Relaxed structures from a DFT study of S substituting for Ti at the (101) twin boundary in C54 TiSi2

They can include metastable forms and reference structures, such as a clean host or a free molecule. Learned potentials proposed many of the starting structures, and made any amorphous part.

A slab (1 S, 112 Si and 55 Ti atoms), relaxed in r2SCAN with the first 20 atoms held:
168
Lattice="8.228 4.885 0 -8.228 4.885 0 0 0 39.89" pbc="T T F"
Ti 1.039 1.684 16.907
Ti -5.15 4.126 16.907
Ti 3.078 4.126 16.907
Ti 1.039 6.569 16.907
Si 2.454 2.659 18.899
Ti -3.07 2.854 18.903
Si -0.406 2.855 18.904
Si -6.565 5.101 18.899
Si 1.663 5.101 18.899
Si -3.705 5.297 18.904
Ti -1.041 5.296 18.903
Si 4.523 5.297 18.904
Ti 7.187 5.296 18.903
Si 2.454 7.544 18.899
Ti -3.07 7.739 18.903
Si -0.406 7.74 18.904
Ti 1.041 1.681 20.889
Ti -5.151 4.123 20.889
Ti 3.077 4.123 20.889
Ti 1.041 6.566 20.889
Si 4.643 3.26 6.38
Si 1.378 3.729 6.446
Si 2.617 5.856 6.446
Si 1.542 8.036 6.361
Si -3.779 3.212 6.492
Ti -1.137 3.195 6.506
Ti -3.045 5.648 6.528
Si -0.477 5.646 6.521
Ti 5.178 5.659 6.5
Ti -1.054 8.066 6.486
Si -0.47 0.763 6.57
Si 2.788 1.707 6.588
Ti -5.162 4.389 8.394
Ti 1.014 1.937 8.471
Ti 3.074 4.319 8.468
Si 5.885 4.337 8.542
Ti 1.033 6.755 8.507
Si 0.347 9.227 8.484
Si -1.793 1.895 8.57
Si -2.375 4.337 8.57
Si 0.235 4.345 8.594
Si -1.75 6.791 8.563
Si 3.811 6.806 8.551
Si -4.311 6.778 8.693
Ti -1.031 0.622 10.623
Ti -3.083 3.059 10.64
Si 2.354 3.095 10.612
Ti 5.151 3.067 10.63
Si -6.488 5.545 10.587
Ti -1.031 5.513 10.637
Si 1.758 5.532 10.616
Si 4.41 5.504 10.629
Si -0.279 7.961 10.615
Si 2.376 7.995 10.574
Si -0.309 3.06 10.651
Si -3.814 5.487 10.683
Si -2.364 1.792 12.705
Si 0.315 1.792 12.7
Si -4.435 4.232 12.72
Si -1.75 4.237 12.706
Ti 1.029 4.238 12.704
Si 3.805 4.237 12.703
Si 6.488 4.242 12.701
Ti -5.147 6.678 12.7
Si -2.358 6.684 12.707
Si 0.31 6.684 12.693
Ti 3.086 6.684 12.692
Ti 1.035 9.125 12.694
Si -0.303 0.521 14.767
Si 1.76 2.946 14.791
Si -3.806 2.961 14.772
Ti -1.028 2.962 14.773
Si 4.421 2.964 14.767
Si -5.874 5.39 14.793
Ti -3.082 5.404 14.774
Si -0.3 5.409 14.766
Si 2.357 5.39 14.787
Ti 5.147 5.402 14.774
Ti -1.028 7.848 14.773
Si 1.759 7.832 14.787
Si -1.757 1.69 16.836
Si -2.353 4.133 16.836
Si 5.873 4.133 16.837
Si -1.757 6.576 16.836
Si 0.292 4.124 16.863
Si -4.404 6.566 16.862
Si 3.824 6.565 16.864
Si 0.292 9.008 16.863
Si 0.292 4.121 20.942
Si -4.401 6.564 20.943
Si 3.826 6.563 20.943
Si 0.292 9.006 20.943
Si -1.756 1.69 20.971
Si -2.354 4.132 20.972
Si 5.874 4.132 20.972
Si -1.756 6.575 20.971
Si -0.305 0.524 23.037
Si 1.763 2.941 23.005
Si -3.806 2.965 23.037
Ti -1.03 2.963 23.036
Si 4.421 2.967 23.037
Si -5.87 5.382 23.004
Ti -3.082 5.406 23.035
Si -0.304 5.41 23.037
Si 2.357 5.383 23.005
Ti 5.148 5.408 23.038
Si 1.76 7.825 23.006
Ti -1.03 7.851 23.036
Si -2.364 1.803 25.116
Si 0.315 1.788 25.099
Si -4.425 4.23 25.105
Si -1.752 4.246 25.108
Ti 1.031 4.232 25.087
Si 3.807 4.232 25.109
Si 6.483 4.244 25.117
Ti -5.143 6.671 25.085
Si -2.362 6.689 25.106
Si 0.309 6.679 25.106
Ti 3.086 6.673 25.087
Ti 1.035 9.118 25.09
Ti -1.021 0.633 27.207
Ti -3.08 3.067 27.203
Si -0.318 3.068 27.16
Si 2.356 3.074 27.163
Ti 5.149 3.069 27.191
Si -6.48 5.504 27.186
Si -3.793 5.503 27.162
Ti -1.032 5.516 27.191
Si 1.752 5.52 27.166
Si 4.43 5.512 27.186
Si -0.296 7.959 27.186
Si 2.379 7.956 27.177
Si 0.308 4.321 29.199
Si -4.452 6.745 29.187
Si -1.74 1.926 29.302
Ti 1.041 1.897 29.274
Ti -5.161 4.333 29.284
Ti 3.076 4.337 29.251
Si -2.379 4.374 29.278
Si 5.892 4.362 29.272
Si -1.752 6.806 29.273
Ti 1.039 6.795 29.262
Si 3.828 6.783 29.27
Si 0.294 9.229 29.283
Si 4.416 3.15 31.12
Si -0.168 5.612 31.192
Si 1.77 3.235 31.336
Si 2.39 5.668 31.316
Si -0.257 0.746 31.408
Si -3.748 3.118 31.39
Ti -1.035 3.247 31.407
Ti -3.079 5.623 31.387
Ti 5.165 5.553 31.412
Si -5.884 5.664 31.392
Ti -1.013 8.031 31.402
Si 1.766 8.093 31.392
Si -4.612 4.474 33.162
Si -1.331 5.425 33.242
Si 3.574 4.351 33.255
Si -2.966 7.483 33.275
Ti 1.044 4.358 33.437
Ti 3.044 6.856 33.417
Si -0.439 2.013 33.502
Si 6.722 4.49 33.532
Ti -7.192 4.605 33.49
Si 0.507 6.976 33.556
Si 5.483 6.485 33.861
S 1.281 2.109 34.726

A slab (1 S, 112 Si and 55 Ti atoms), relaxed in r2SCAN with the first 20 atoms held:
168
Lattice="8.228 4.885 0 -8.228 4.885 0 0 0 39.89" pbc="T T F"
Ti 1.039 1.684 16.907
Ti -5.15 4.126 16.907
Ti 3.078 4.126 16.907
Ti 1.039 6.569 16.907
Si 2.454 2.659 18.899
Ti -3.07 2.854 18.903
Si -0.406 2.855 18.904
Si -6.565 5.101 18.899
Si 1.663 5.101 18.899
Si -3.705 5.297 18.904
Ti -1.041 5.296 18.903
Si 4.523 5.297 18.904
Ti 7.187 5.296 18.903
Si 2.454 7.544 18.899
Ti -3.07 7.739 18.903
Si -0.406 7.74 18.904
Ti 1.041 1.681 20.889
Ti -5.151 4.123 20.889
Ti 3.077 4.123 20.889
Ti 1.041 6.566 20.889
S -2.902 2.74 4.886
Si 1.532 7.778 6.161
Ti -1.069 3.133 6.429
Si 1.445 3.535 6.421
Ti 5.179 5.659 6.446
Si -4.284 3.163 6.468
Si 2.605 5.678 6.482
Ti -0.956 8.087 6.487
Si -0.392 0.726 6.617
Si 4.756 3.11 6.607
Si -5.302 6.523 6.626
Si -0.591 5.591 6.671
Ti -5.196 4.364 8.447
Si -2.494 4.408 8.357
Ti 1.017 1.919 8.517
Si -1.797 1.965 8.539
Ti 3.112 4.258 8.509
Si 5.915 4.408 8.549
Ti 1.035 6.758 8.508
Si 3.847 6.75 8.537
Si -1.78 6.855 8.536
Si 0.351 9.217 8.539
Si 0.318 4.335 8.572
Si -4.359 6.728 8.79
Ti -1.026 0.635 10.612
Ti -3.071 3.08 10.591
Si -0.321 3.073 10.618
Si 2.35 3.078 10.64
Ti 5.157 3.063 10.619
Si -6.486 5.535 10.619
Ti -1.048 5.516 10.603
Si 1.769 5.526 10.614
Si 4.41 5.506 10.646
Si -0.299 7.956 10.629
Si 2.376 7.978 10.594
Si -3.78 5.475 10.736
Si -2.368 1.808 12.69
Si 0.305 1.796 12.695
Si -4.442 4.22 12.73
Si -1.745 4.25 12.691
Ti 1.028 4.238 12.702
Si 3.808 4.232 12.711
Si 6.493 4.256 12.698
Ti -5.149 6.671 12.719
Si -2.349 6.698 12.71
Si 0.312 6.681 12.688
Ti 3.084 6.675 12.697
Ti 1.036 9.121 12.705
Si -0.302 0.526 14.764
Si 1.757 2.943 14.791
Si -3.802 2.96 14.774
Ti -1.032 2.966 14.765
Si 4.423 2.964 14.77
Si -5.876 5.386 14.799
Ti -3.08 5.404 14.773
Si -0.3 5.41 14.765
Si 2.356 5.387 14.789
Ti 5.149 5.405 14.77
Si 1.759 7.827 14.79
Ti -1.028 7.85 14.769
Si -1.756 1.69 16.833
Si -2.353 4.134 16.836
Si 5.874 4.135 16.836
Si -1.757 6.577 16.834
Si 0.291 4.124 16.861
Si -4.403 6.565 16.863
Si 3.823 6.564 16.863
Si 0.291 9.008 16.863
Si 0.291 4.122 20.943
Si -4.401 6.564 20.944
Si 3.826 6.564 20.943
Si 0.291 9.007 20.944
Si -1.756 1.69 20.973
Si -2.353 4.133 20.972
Si 5.873 4.133 20.973
Si -1.756 6.575 20.973
Si -0.304 0.527 23.038
Si 1.761 2.94 23.004
Si -3.805 2.967 23.037
Ti -1.03 2.966 23.039
Si 4.423 2.968 23.038
Si -5.872 5.383 23.003
Ti -3.081 5.408 23.038
Si -0.304 5.411 23.037
Si 2.358 5.382 23.003
Ti 5.148 5.409 23.039
Si 1.761 7.824 23.004
Ti -1.029 7.851 23.038
Si -2.362 1.808 25.119
Si 0.308 1.791 25.109
Si -4.424 4.228 25.103
Si -1.747 4.25 25.119
Ti 1.031 4.231 25.085
Si 3.805 4.232 25.108
Si 6.479 4.248 25.114
Ti -5.142 6.672 25.084
Si -2.358 6.693 25.112
Si 0.312 6.674 25.108
Ti 3.085 6.67 25.084
Ti 1.031 9.115 25.085
Ti -1.024 0.634 27.2
Ti -3.083 3.08 27.211
Si -0.306 3.079 27.19
Si 2.363 3.062 27.167
Ti 5.15 3.074 27.202
Si -6.475 5.5 27.168
Si -3.789 5.512 27.162
Ti -1.03 5.521 27.209
Si 1.743 5.505 27.173
Si 4.426 5.516 27.18
Si 2.368 7.94 27.169
Si -0.31 7.957 27.182
Ti 1.037 1.899 29.243
Ti -5.143 4.33 29.239
Si -4.411 6.758 29.203
Si 0.313 9.217 29.235
Si -1.754 1.926 29.28
Si 0.283 4.347 29.271
Ti 3.08 4.337 29.25
Si -2.373 4.39 29.321
Si 5.877 4.374 29.283
Si -1.735 6.825 29.309
Ti 1.037 6.778 29.257
Si 3.822 6.774 29.257
Si 4.316 3.17 31.192
Si -0.228 0.736 31.291
Si -3.807 3.197 31.335
Si 1.755 3.179 31.321
Si -5.848 5.61 31.313
Si 2.347 5.611 31.341
Si 1.797 8.053 31.314
Ti -1.029 3.147 31.386
Si -0.341 5.619 31.403
Ti 5.158 5.598 31.424
Ti -1.009 8.101 31.423
Ti -3.061 5.667 31.499
Si 0.475 6.922 33.319
Si -2.784 7.869 33.299
Si 0.484 2.036 33.368
Ti 3.05 2.037 33.358
Si -2.615 2.253 33.445
Ti -7.087 4.47 33.378
Si -4.449 4.486 33.394
Ti 1.06 4.455 33.4
Si 6.856 5.013 33.439
Ti 3.053 6.933 33.386
Si -1.533 4.43 33.529
Si 3.589 4.535 33.505

A slab (112 Si and 56 Ti atoms), relaxed in r2SCAN with the first 20 atoms held:
168
Lattice="8.228 4.885 0 -8.228 4.885 0 0 0 39.89" pbc="T T F"
Ti 1.039 1.684 16.907
Ti -5.15 4.126 16.907
Ti 3.078 4.126 16.907
Ti 1.039 6.569 16.907
Si 2.454 2.659 18.899
Ti -3.07 2.854 18.903
Si -0.406 2.855 18.904
Si -6.565 5.101 18.899
Si 1.663 5.101 18.899
Si -3.705 5.297 18.904
Ti -1.041 5.296 18.903
Si 4.523 5.297 18.904
Ti 7.187 5.296 18.903
Si 2.454 7.544 18.899
Ti -3.07 7.739 18.903
Si -0.406 7.74 18.904
Ti 1.041 1.681 20.889
Ti -5.151 4.123 20.889
Ti 3.077 4.123 20.889
Ti 1.041 6.566 20.889
Si 1.536 8.014 6.348
Si 4.642 3.261 6.379
Si 1.376 3.726 6.445
Si 2.619 5.846 6.439
Si -3.781 3.21 6.49
Ti -1.138 3.198 6.506
Ti -3.046 5.647 6.527
Si -0.476 5.649 6.519
Ti 5.179 5.659 6.498
Ti -1.056 8.067 6.484
Si -0.471 0.765 6.571
Si 2.788 1.709 6.588
Ti -5.163 4.388 8.392
Ti 1.013 1.937 8.472
Ti 3.073 4.318 8.468
Si 5.884 4.337 8.541
Ti 1.035 6.753 8.508
Si 3.81 6.805 8.548
Si 0.347 9.226 8.481
Si -1.794 1.895 8.569
Si -2.376 4.336 8.569
Si 0.236 4.345 8.593
Si -1.749 6.792 8.562
Si -4.311 6.776 8.694
Ti -1.031 0.622 10.622
Ti -3.083 3.059 10.64
Si 2.354 3.094 10.613
Ti 5.151 3.066 10.629
Si -6.489 5.545 10.587
Ti -1.031 5.513 10.637
Si 1.758 5.531 10.617
Si 4.41 5.504 10.628
Si -0.279 7.961 10.614
Si 2.377 7.995 10.574
Si -0.31 3.061 10.65
Si -3.813 5.486 10.684
Si -2.364 1.792 12.705
Si 0.315 1.792 12.7
Si -4.435 4.232 12.72
Si -1.75 4.237 12.706
Ti 1.028 4.238 12.704
Si 3.805 4.236 12.702
Si 6.488 4.242 12.701
Ti -5.147 6.678 12.7
Si -2.358 6.684 12.707
Si 0.309 6.684 12.692
Ti 3.086 6.684 12.692
Ti 1.035 9.125 12.694
Si -0.303 0.522 14.767
Si 1.76 2.946 14.791
Si -3.806 2.961 14.772
Ti -1.028 2.962 14.773
Si 4.421 2.964 14.767
Si -5.874 5.39 14.793
Ti -3.082 5.404 14.774
Si -0.3 5.409 14.766
Si 2.357 5.39 14.787
Ti 5.147 5.402 14.774
Ti -1.028 7.848 14.773
Si 1.759 7.831 14.787
Si -1.757 1.69 16.836
Si -2.353 4.133 16.837
Si 5.873 4.132 16.837
Si -1.756 6.576 16.836
Si 0.292 4.124 16.862
Si -4.404 6.566 16.862
Si 3.824 6.565 16.864
Si 0.292 9.008 16.863
Si 0.292 4.122 20.943
Si -4.401 6.564 20.943
Si 3.826 6.563 20.943
Si 0.291 9.007 20.944
Si -1.756 1.69 20.973
Si -2.354 4.133 20.972
Si 5.874 4.133 20.973
Si -1.757 6.575 20.973
Si -0.304 0.526 23.038
Si 1.761 2.94 23.004
Si -3.805 2.967 23.036
Ti -1.03 2.966 23.04
Si 4.423 2.968 23.038
Si -5.872 5.382 23.003
Ti -3.081 5.407 23.038
Si -0.305 5.41 23.037
Si 2.357 5.382 23.003
Ti 5.148 5.409 23.039
Si 1.76 7.824 23.004
Ti -1.029 7.851 23.038
Si -2.363 1.807 25.119
Si 0.308 1.79 25.109
Si -4.424 4.227 25.103
Si -1.747 4.249 25.119
Ti 1.031 4.23 25.085
Si 3.805 4.231 25.108
Si 6.479 4.248 25.114
Ti -5.142 6.671 25.084
Si -2.358 6.692 25.112
Si 0.312 6.673 25.108
Ti 3.085 6.669 25.084
Ti 1.03 9.114 25.085
Ti -1.024 0.633 27.2
Ti -3.084 3.079 27.211
Si -0.306 3.077 27.191
Si 2.362 3.061 27.167
Ti 5.15 3.072 27.203
Si -6.475 5.499 27.168
Si -3.79 5.51 27.162
Ti -1.031 5.52 27.21
Si 1.743 5.503 27.174
Si 4.426 5.514 27.18
Si 2.368 7.938 27.17
Si -0.311 7.955 27.182
Ti 1.036 1.898 29.243
Ti -5.143 4.328 29.24
Si -4.412 6.755 29.203
Si 0.313 9.215 29.235
Si -1.754 1.924 29.28
Si 0.282 4.345 29.272
Ti 3.079 4.335 29.25
Si -2.374 4.388 29.321
Si 5.877 4.372 29.283
Si -1.735 6.823 29.309
Ti 1.036 6.776 29.257
Si 3.821 6.773 29.258
Si 4.315 3.167 31.192
Si -0.229 0.735 31.291
Si -3.809 3.195 31.335
Si 1.753 3.177 31.322
Si -5.849 5.608 31.314
Si 2.346 5.608 31.341
Si 1.797 8.051 31.314
Ti -1.031 3.145 31.386
Si -0.341 5.616 31.403
Ti 5.157 5.596 31.425
Ti -1.009 8.099 31.423
Ti -3.062 5.665 31.5
Si 0.475 6.92 33.319
Si -2.785 7.867 33.299
Si 0.482 2.035 33.369
Ti 3.049 2.034 33.359
Si -2.617 2.249 33.446
Ti -7.089 4.468 33.378
Si -4.451 4.483 33.394
Ti 1.061 4.454 33.401
Si 6.855 5.011 33.439
Ti 3.052 6.93 33.387
Si -1.53 4.422 33.533
Si 3.589 4.532 33.505
